Relaxed surfaces of CdSnAs2 (I-42d)

Miller indices refer to the conventional cell with roughly a = 6.1 Å, c = 12.0 Å. A slab's termination, or an adsorbate's site, needn't be the most stable one. Unless it was free, the lattice is the bulk crystal's, which may come from another functional.

A (110) slab (12 As, 6 Cd and 6 Sn atoms), relaxed in r2SCAN+rVV10:
24
Lattice="7.3066 0 0 -2.2887 6.9389 0 0 0 25.1229" pbc="T T F"
As 2.536 6.124 6.636
As -0.079 2.632 7.002
Sn 6.963 0.108 7.584
Cd 2.287 3.716 7.616
Cd 1.577 6.83 9.029
Sn -1.079 3.451 9.275
As -0.963 6.066 9.292
As 3.789 2.523 9.401
As 0.117 2.581 11.445
As 2.6 5.996 11.38
Cd -2.226 6.892 11.505
Sn 2.593 3.391 11.559
Cd -1.082 3.423 13.618
Sn 1.449 6.861 13.564
As 3.744 2.527 13.743
As -1.028 6.05 13.678
As 2.645 5.993 15.722
As 0.182 2.597 15.83
Sn -2.224 6.921 15.848
Cd 2.721 3.361 16.094
Cd 3.431 0.247 17.507
Sn 5.819 3.578 17.539
As -1.224 6.102 18.121
As 3.681 2.655 18.487

A (100) slab (16 As, 8 Cd and 8 Sn atoms), relaxed in r2SCAN+rVV10:
32
Lattice="6.0551 0 0 0 11.8414 0 0 0 26.4902" pbc="T T F"
As 4.968 11.265 7.012
As 0.721 1.117 7.148
Sn 2.925 0.2 8.644
Sn 5.559 3.062 8.625
Cd 5.634 9.455 8.762
Cd 3.588 5.129 9.019
As 1.39 4.228 10.107
As 4.607 7.375 10.056
As 1.673 10.241 10.101
As 4.374 1.522 10.361
Cd 0.032 11.761 11.522
Sn 0.104 5.906 11.633
Sn 3.112 8.8 11.714
Cd 2.904 2.998 11.909
As 1.627 7.297 13.198
As 4.516 10.43 13.23
As 1.401 1.376 13.293
As 4.567 4.509 13.26
Cd 0.124 8.919 14.581
Sn 5.97 2.879 14.777
Sn 2.923 11.827 14.857
Cd 2.996 5.84 14.968
As 4.709 7.443 16.129
As 4.476 1.454 16.435
As 1.354 4.321 16.389
As 1.637 10.149 16.383
Cd 5.495 11.05 17.471
Cd 3.449 3.534 17.729
Sn 0.103 6.121 17.846
Sn 3.524 8.983 17.865
As 2.307 7.038 19.342
As 4.115 5.344 19.479

A (103) slab (32 As, 16 Cd and 16 Sn atoms), relaxed in r2SCAN+rVV10:
64
Lattice="6.0551 0 0 0 21.684 0 0 0 27.6065" pbc="T T F"
As 4.332 0.212 7.572
As 2.488 5.988 7.612
As 1.526 10.539 7.913
Sn 5.245 19.431 8.041
As 1.26 15.003 8.297
Sn 2.957 8.419 8.435
Cd 5.513 2.275 8.574
Cd 2.685 12.837 8.733
As 4.265 4.725 8.814
As 1.57 19.389 9.134
Cd 0.34 6.212 9.315
Cd 2.715 16.913 9.279
Sn 2.879 21.601 9.711
As 4.906 8.308 10.074
Sn 0.16 10.538 10.17
As 1.473 2.076 10.301
As 4.661 12.599 10.458
Sn 0.149 14.713 10.617
Sn 3.083 4.049 11.073
As 4.638 16.789 11.072
Cd 0.045 18.994 11.308
As 1.521 6.013 11.656
As 4.467 21.068 11.768
Cd 3.149 8.039 12.081
As 1.613 10.159 12.318
Cd 0.005 1.384 12.377
Cd 3.216 12.238 12.649
As 1.597 14.322 12.794
As 4.569 3.426 13.127
Sn 3.139 16.381 13.183
As 1.585 18.497 13.412
Sn 0.016 5.487 13.704
Sn 3.044 20.601 13.903
As 4.612 7.592 14.195
Sn 0.112 9.707 14.423
As 1.541 0.978 14.479
As 4.625 11.767 14.813
Cd 0.189 13.85 14.957
Cd 3.033 3.02 15.229
As 4.641 15.929 15.289
Cd 0.121 18.05 15.525
As 1.439 5.02 15.838
As 4.548 20.076 15.95
Cd 3.073 7.095 16.298
Sn 0.055 0.356 16.533
As 1.611 9.299 16.534
Sn 3.176 11.376 16.989
As 1.633 13.49 17.149
As 4.501 2.328 17.305
Sn 3.187 15.55 17.437
As 1.879 17.781 17.532
Sn 5.907 4.487 17.895
Cd 5.742 9.175 18.328
Cd 3.368 19.876 18.291
As 4.597 6.699 18.473
As 1.238 21.364 18.792
Cd 5.713 13.252 18.873
Cd 2.485 2.13 19.032
Sn 5.985 17.67 19.171
As 4.288 11.085 19.31
Sn 2.218 6.657 19.566
As 4.554 15.549 19.694
As 1.305 4.192 20.035
As 5.516 20.1 19.995

A (102) slab (20 As, 10 Cd and 10 Sn atoms), relaxed in r2SCAN+rVV10:
40
Lattice="6.0551 0 0 0 16.9374 0 0 0 22.885" pbc="T T F"
As 4.455 2.2 6.708
As 4.304 14.778 6.795
As 4.604 6.295 6.911
As 4.428 10.404 7.029
Cd 5.69 12.71 7.502
Cd 5.647 16.909 7.464
Sn 5.758 4.098 7.675
Sn 5.82 8.377 7.773
Cd 3.329 2.022 9.143
Sn 3.191 14.786 9.111
As 1.645 16.903 9.146
Cd 3.211 6.219 9.24
As 1.621 12.678 9.214
Sn 3.108 10.561 9.296
As 1.64 4.109 9.381
As 1.682 8.366 9.449
Cd 0.056 12.675 11.32
Sn 0.184 16.865 11.313
As 4.675 2.022 11.443
As 4.614 10.491 11.443
As 4.599 14.819 11.369
As 4.599 6.163 11.516
Sn 0.184 4.116 11.572
Cd 0.056 8.306 11.565
As 1.682 12.615 13.436
As 1.64 16.873 13.504
Sn 3.108 10.421 13.589
Cd 3.211 14.762 13.645
Cd 3.329 2.022 13.742
As 1.645 4.079 13.739
As 1.621 8.304 13.671
Sn 3.191 6.196 13.774
Sn 5.82 12.605 15.112
Sn 5.758 16.884 15.21
Cd 5.647 4.072 15.421
Cd 5.69 8.272 15.383
As 4.428 10.578 15.856
As 4.604 14.687 15.974
As 4.304 6.204 16.09
As 4.455 1.844 16.178

A (001) slab (24 As, 12 Cd and 12 Sn atoms), relaxed in r2SCAN+rVV10:
48
Lattice="6.0551 0 0 0 12.1102 0 0 0 32.1421" pbc="T T F"
As 3.978 2.253 6.89
As 2.101 3.878 6.907
Sn 0.002 3.06 8.416
Cd 3.363 0.516 8.722
Cd 2.625 5.633 8.738
Sn 5.25 8.287 8.722
As 4.692 10.622 9.814
As 4.712 4.658 10.044
As 1.452 7.629 9.982
As 1.374 1.531 10.076
Cd 3.094 3.057 11.431
Cd 3.103 9.173 11.406
Sn 0.118 6.082 11.64
Sn 0.03 12.019 11.562
As 4.547 1.462 12.999
As 4.556 7.597 13.023
As 1.614 4.524 13.08
As 1.583 10.554 13.057
Cd 0.021 2.986 14.508
Sn 3.057 -0.001 14.567
Sn 3.101 6.059 14.568
Cd 0.031 9.065 14.576
As 1.548 1.514 16.071
As 4.592 4.519 16.061
As 1.593 7.569 16.071
As 4.592 10.619 16.081
Cd 0.021 0.041 17.635
Sn 3.057 3.029 17.575
Cd 0.031 6.073 17.566
Sn 3.101 9.079 17.574
As 4.547 1.565 19.143
As 1.583 4.584 19.085
As 4.556 7.541 19.119
As 1.614 10.614 19.062
Sn 0.118 9.056 20.502
Sn 0.03 3.118 20.58
Cd 3.103 5.964 20.736
Cd 3.094 12.081 20.712
As 1.374 1.497 22.066
As 4.712 10.48 22.098
As 1.452 7.509 22.16
As 4.692 4.516 22.329
Cd 3.363 2.511 23.42
Sn 5.25 6.851 23.42
Cd 2.625 9.504 23.404
Sn 0.002 12.078 23.726
As 2.101 11.26 25.235
As 3.978 0.775 25.252

A (101) slab (24 As, 12 Cd and 12 Sn atoms), relaxed in r2SCAN+rVV10 with the first 22 atoms held:
48
Lattice="7.3066 0 0 -2.2887 11.0217 0 0 0 30.5535" pbc="T T F"
As -0.044 1.683 11.883
As 2.465 7.194 11.883
Cd 4.798 1.142 12.581
Cd 0 6.653 12.581
As 3.61 3.377 13.255
As -1.188 8.888 13.255
Cd 1.144 2.806 13.929
Cd 3.653 8.316 13.929
As -0.066 5.02 14.627
As 2.443 10.531 14.627
Sn 4.798 4.469 15.277
Sn 0 9.98 15.277
As 1.078 1.142 15.951
As 3.587 6.653 15.951
Sn 5.942 0.621 16.625
Sn 1.144 6.132 16.625
As 4.754 2.825 17.274
As -0.044 8.336 17.274
Cd 2.289 2.285 17.972
Cd 4.798 7.795 17.972
As 1.101 4.519 18.646
As 3.61 10.03 18.646
As 6.162 2.679 7.508
As 1.926 6.524 7.88
Cd 6.927 0.354 8.019
Cd -0.483 7.119 8.714
Cd 3.946 2.06 8.767
As 2.27 4.265 9.022
As 5.127 9.163 9.15
Sn 2.55 8.497 9.654
Sn -0.096 3.336 9.833
As 1.372 10.968 10.344
As 6.004 5.502 10.584
Sn 3.552 4.985 11.224
Sn -1.073 10.494 11.204
Cd 5.904 4.032 19.425
Cd 1.191 9.336 19.351
As 2.383 0.585 20.014
As 4.649 6.258 20.173
Sn 7.206 0.196 20.698
Sn 2.181 5.564 20.745
As 0.748 7.675 21.341
Sn 3.476 2.319 21.61
As 6.483 2.601 21.627
Cd 2.676 8.863 22.439
As 1.338 3.632 22.457
Sn 5.707 7.082 22.555
As 4.982 9.727 22.871

A (312) slab (24 As, 12 Cd and 12 Sn atoms), relaxed in r2SCAN+rVV10 with the first 16 atoms held:
48
Lattice="7.3066 0 0 -2.7293 16.3072 0 0 0 23.9697" pbc="T T F"
Sn 1.144 1.828 10.834
Cd 2.289 5.905 10.834
Cd 3.433 9.982 10.834
Sn 4.577 14.059 10.834
As 6.008 2.563 11.264
As -0.177 6.667 11.281
As 0.968 10.723 11.314
As 2.135 14.773 11.298
Cd 4.798 0.704 12.656
Cd 5.942 4.781 12.656
Sn -0.22 8.858 12.656
Sn 0.924 12.935 12.656
As 2.332 1.466 13.103
As 3.477 5.522 13.136
As 4.644 9.572 13.119
As -1.518 13.67 13.086
As 4.62 0.939 7.147
As 0.793 13.111 7.183
As 5.672 4.955 7.348
As -0.307 8.919 7.338
Sn 2.233 8.963 7.621
Sn 2.834 11.811 7.7
Cd 0.713 4.208 7.831
Cd 6.844 0.149 7.917
Cd 1.245 15.193 8.789
Sn 4.922 2.874 8.864
Sn 6.063 7.063 8.924
Cd -0.074 11.162 8.883
As 3.559 7.717 9.423
As 4.735 11.864 9.43
As 2.488 3.634 9.497
As -1.328 15.852 9.494
Sn 2.239 3.638 14.573
Sn 3.531 7.735 14.583
Cd -1.406 15.842 14.594
Cd 4.61 11.733 14.72
As 6.205 0.446 14.886
As 1.077 8.582 14.899
As -0.276 4.315 15.026
As 2.004 12.66 15.06
Sn 1.656 15.202 15.733
Cd -0.589 6.764 15.871
Cd 0.201 10.909 15.962
Sn 6.097 2.384 16.741
As 3.328 2.583 16.79
As 2.547 0.268 16.927
As 4.697 8.089 16.91
As 5.197 10.524 17.028

A (101) slab (24 As, 12 Cd and 12 Sn atoms), relaxed in r2SCAN+rVV10:
48
Lattice="6.0551 0 0 0 13.2997 0 0 0 30.5535" pbc="T T F"
As 5.3 12.125 7.393
As 4.566 7.173 8.158
Cd 5.771 9.563 8.204
As 1.088 0.283 8.401
Cd 2.114 3.061 8.373
Sn 0.178 5.163 8.909
Sn 3.244 12.045 9.158
As 4.457 3.267 9.712
As 1.842 9.883 9.701
Sn 3.229 7.765 10.372
Sn 5.885 1.203 10.581
As 1.481 5.953 11.083
As 4.455 12.532 11.395
Cd 0.158 10.536 11.689
Cd 3.058 3.999 11.837
As 1.478 1.959 12.484
As 4.603 8.554 12.474
Cd 0.045 6.531 13.198
Cd 2.911 13.24 13.4
As 4.55 4.526 13.94
As 1.444 11.146 13.934
Sn 3.059 9.192 14.512
Sn 0.014 2.519 14.578
As 1.58 7.158 15.224
As 4.607 0.508 15.329
Sn 3.042 5.146 15.975
Sn 0.031 11.773 16.042
As 1.523 3.139 16.613
As 4.471 9.818 16.62
Cd 5.938 7.725 17.153
Cd 3.072 1.135 17.355
As 4.506 5.706 18.069
As 1.576 12.411 18.079
Cd 0.031 3.667 18.716
Cd 3.186 10.429 18.865
As 1.427 8.433 19.159
As 4.509 1.712 19.47
Sn 2.858 6.462 19.972
Sn 0.202 13.2 20.182
As 1.43 4.398 20.842
As 4.87 11.082 20.852
Sn 0.217 8.92 21.396
Sn 3.205 2.502 21.645
Cd 5.142 4.604 22.181
As 4.115 7.382 22.153
Cd 2.743 11.401 22.349
As 1.538 0.492 22.396
As 2.273 8.84 23.16

A (110) slab (20 As, 10 Cd and 10 Sn atoms), relaxed in r2SCAN+rVV10 with the first 16 atoms held:
40
Lattice="7.3066 0 0 -2.2887 6.9389 0 0 0 33.6861" pbc="T T F"
Sn 3.653 0 13.632
As 3.697 2.586 13.612
Cd -1.144 3.469 13.632
As -1.078 6.087 13.651
Sn 0 0 15.773
As 0.044 2.586 15.792
Cd 2.509 3.469 15.773
As 2.575 6.087 15.753
Cd 3.653 0 17.913
As 3.72 2.618 17.933
Sn -1.144 3.469 17.913
As -1.101 6.056 17.894
As 0.066 2.618 20.035
Cd 0 0 20.054
Sn 2.509 3.469 20.054
As 2.553 6.056 20.074
As 2.435 6.227 6.646
As -0.171 2.699 6.97
Sn 6.885 0.179 7.569
Cd 2.187 3.799 7.558
Cd 1.512 6.89 9.076
Sn 6.138 3.514 9.246
As 3.696 2.596 9.323
As -1.039 6.128 9.275
As 0.021 2.644 11.42
As 2.516 6.066 11.432
Cd 7.293 0.013 11.484
Sn 2.494 3.455 11.472
Cd 6.149 3.482 22.202
Sn 1.35 6.924 22.214
As 3.661 2.596 22.254
As -1.124 6.113 22.266
Sn 7.282 0.045 24.44
As 0.105 2.659 24.411
As 2.551 6.065 24.363
Cd 2.657 3.421 24.61
Cd 3.332 0.329 26.128
Sn 5.74 3.649 26.117
As -1.316 6.169 26.716
As 3.58 2.757 27.041

A (110) slab with H added as an adsorbate (8 As, 4 Cd, 1 H and 4 Sn atoms, net moment 1 μB), relaxed in RPBE with the first 8 atoms held:
17
Lattice="7.5979 0 0 -2.3916 7.2117 0 0 0 21.0939" pbc="T T F"
As -1.183 6.24 5.543
As 3.874 2.806 5.839
Cd 3.49 0.135 6.408
Sn 6.245 3.851 6.496
Cd -2.239 7.03 7.951
Sn 2.711 3.561 8.135
As 0.186 2.581 8.235
As 2.75 6.257 8.231
As 3.933 2.639 10.367
As -1.05 6.277 10.361
Cd -1.122 3.566 10.467
Sn 1.517 7.138 10.485
Cd 2.498 3.929 12.253
As 0.251 2.501 12.558
Sn -2.326 7.037 12.616
As 2.619 6.504 12.859
H -0.55 2.908 13.799
